Relaxed crystal structures

Ca4ZnO5 (I4), relaxed in HSE06:
{"group": "I4", "cell": {"a": 7.39, "c": 4.783}, "sites": [["Ca", "8c", 0.1015, 0.2966, 0], ["Zn", "2a", 0, 0, 0.4644], ["O", "2a", 0, 0, 0.0357], ["O", "8c", 0.0941, 0.2891, 0.5036]]}

Ca2Sb2O7 (Fd-3m), relaxed in HSE06:
{"group": "Fd-3m", "origin": 2, "cell": {"a": 10.333}, "sites": [["Ca", "16d", 0.5, 0.5, 0.5], ["Sb", "16c", 0, 0, 0], ["O", "48f", 0.3219, 0.125, 0.125], ["O", "8b", 0.375, 0.375, 0.375]]}

Ca2As2O7 (Fd-3m), relaxed in HSE06:
{"group": "Fd-3m", "origin": 2, "cell": {"a": 9.781}, "sites": [["Ca", "16d", 0.5, 0.5, 0.5], ["As", "16c", 0, 0, 0], ["O", "48f", 0.3186, 0.125, 0.125], ["O", "8b", 0.375, 0.375, 0.375]]}

Ca7Sb8O27 (R3m), relaxed in HSE06:
{"group": "R3m", "cell": {"a": 7.319, "c": 35.643}, "sites": [["Ca", "3a", 0, 0, 0.5], ["Ca", "9b", 0.488, 0.512, 0.2533], ["Ca", "9b", 0.4989, 0.5011, 0.7497], ["Sb", "3a", 0, 0, 0.2531], ["Sb", "3a", 0, 0, 0.7533], ["Sb", "9b", 0.5004, 0.4996, 0.0027], ["Sb", "9b", 0.4996, 0.5004, 0.5033], ["O", "3a", 0, 0, 0.0764], ["O", "3a", 0, 0, 0.4402], ["O", "3a", 0, 0, 0.5654], ["O", "9b", 0.7942, 0.2058, 0.9876], ["O", "9b", 0.2052, 0.7948, 0.014], ["O", "9b", 0.537, 0.463, 0.0564], ["O", "9b", 0.4663, 0.5337, 0.9479], ["O", "9b", 0.7994, 0.2006, 0.4942], ["O", "9b", 0.203, 0.797, 0.5172], ["O", "9b", 0.5305, 0.4695, 0.5585], ["O", "9b", 0.4629, 0.5371, 0.4504]]}

Ca11Sb12O41 (P3m1), relaxed in HSE06:
{"group": "P3m1", "cell": {"a": 7.314, "c": 17.856}, "sites": [["Ca", "1b", "1/3", "2/3", 0.329], ["Ca", "1c", "2/3", "1/3", 0.6608], ["Ca", "3d", 0.5004, 0.4996, 0.4948], ["Ca", "3d", 0.8209, 0.1791, 0.8341], ["Ca", "3d", 0.1653, 0.8347, 0.1604], ["Sb", "1a", 0, 0, 0.4979], ["Sb", "1b", "1/3", "2/3", 0.8324], ["Sb", "1c", "2/3", "1/3", 0.1654], ["Sb", "3d", 0.5004, 0.4996, -0.002], ["Sb", "3d", 0.8335, 0.1665, 0.3311], ["Sb", "3d", 0.166, 0.834, 0.666], ["O", "1a", 0, 0, 0.1424], ["O", "1b", "1/3", "2/3", 0.2067], ["O", "1b", "1/3", "2/3", 0.4583], ["O", "1c", "2/3", "1/3", 0.5404], ["O", "1c", "2/3", "1/3", 0.7895], ["O", "3d", 0.7938, 0.2062, 0.9665], ["O", "3d", 0.2048, 0.7952, 0.0189], ["O", "3d", 0.5371, 0.4629, 0.1043], ["O", "3d", 0.4667, 0.5333, 0.8874], ["O", "3d", 0.1325, 0.8675, 0.3111], ["O", "3d", 0.5362, 0.4638, 0.3574], ["O", "3d", 0.8681, 0.1319, 0.4406], ["O", "3d", 0.7967, 0.2033, 0.225], ["O", "3d", 0.4651, 0.5349, 0.6452], ["O", "3d", 0.8691, 0.1309, 0.6928], ["O", "3d", 0.1976, 0.8024, 0.7752], ["O", "3d", 0.1306, 0.8694, 0.5598]]}

Ca7Ta8O27 (R3m), relaxed in HSE06:
{"group": "R3m", "cell": {"a": 7.394, "c": 35.974}, "sites": [["Ca", "3a", 0, 0, 0.501], ["Ca", "9b", 0.4875, 0.5125, 0.2544], ["Ca", "9b", 0.4994, 0.5006, 0.7497], ["Ta", "3a", 0, 0, 0.2536], ["Ta", "3a", 0, 0, 0.754], ["Ta", "9b", 0.5005, 0.4995, 0.0035], ["Ta", "9b", 0.4993, 0.5007, 0.5044], ["O", "3a", 0, 0, 0.078], ["O", "3a", 0, 0, 0.4409], ["O", "3a", 0, 0, 0.5664], ["O", "9b", 0.7914, 0.2086, 0.9896], ["O", "9b", 0.2104, 0.7896, 0.0141], ["O", "9b", 0.5402, 0.4598, 0.0565], ["O", "9b", 0.4627, 0.5373, 0.9497], ["O", "9b", 0.7944, 0.2056, 0.4965], ["O", "9b", 0.2053, 0.7947, 0.5172], ["O", "9b", 0.5316, 0.4684, 0.5596], ["O", "9b", 0.4584, 0.5416, 0.4528]]}

Ca2Sb2O7 (P3121), relaxed in HSE06:
{"group": "P3_121", "cell": {"a": 7.301, "c": 18.064}, "sites": [["Ca", "3a", 0.8285, 0, "1/3"], ["Ca", "3b", 0.8556, 0, "5/6"], ["Ca", "6c", 0.1454, 0.6425, 0.5032], ["Sb", "3a", 0.328, 0, "1/3"], ["Sb", "3b", 0.3241, 0, "5/6"], ["Sb", "6c", 0.331, 0.5019, 0.3354], ["O", "6c", 0.049, 0.4402, 0.3685], ["O", "6c", 0.7937, 0.9471, 0.4511], ["O", "6c", 0.3078, 0.9614, 0.4404], ["O", "6c", 0.7899, 0.53, 0.4376], ["O", "6c", 0.4003, 0.5397, 0.443], ["O", "6c", 0.6369, 0.1977, 0.3485], ["O", "6c", 0.2197, 0.1998, 0.3513]]}

Ca2Sb2O7 (P21), relaxed in HSE06:
{"group": "P2_1", "cell": {"a": 7.642, "b": 5.525, "c": 13.533, "beta": 98.12}, "sites": [["Ca", "2a", 0.139, 0, 0.061], ["Ca", "2a", 0.2245, 0.4726, 0.3987], ["Ca", "2a", 0.2813, 0.9699, 0.6211], ["Ca", "2a", 0.3598, 0.4621, 0.9248], ["Sb", "2a", 0.0279, 0.474, 0.6072], ["Sb", "2a", 0.0764, 0.9702, 0.814], ["Sb", "2a", 0.4184, 0.4719, 0.1848], ["Sb", "2a", 0.4744, 0.9744, 0.3923], ["O", "2a", 0.0196, 0.1766, 0.6822], ["O", "2a", 0.046, 0.7634, 0.5137], ["O", "2a", 0.0773, 0.2322, 0.9042], ["O", "2a", 0.1063, 0.7055, 0.7084], ["O", "2a", 0.1212, 0.7397, 0.9174], ["O", "2a", 0.1796, 0.3905, 0.2176], ["O", "2a", 0.2253, 0.0519, 0.4008], ["O", "2a", 0.27, 0.3943, 0.5807], ["O", "2a", 0.3235, 0.0525, 0.7939], ["O", "2a", 0.3748, 0.7464, 0.1038], ["O", "2a", 0.4087, 0.2499, 0.0766], ["O", "2a", 0.4306, 0.6728, 0.3206], ["O", "2a", 0.4631, 0.7664, 0.5158], ["O", "2a", 0.5022, 0.2013, 0.2884]]}
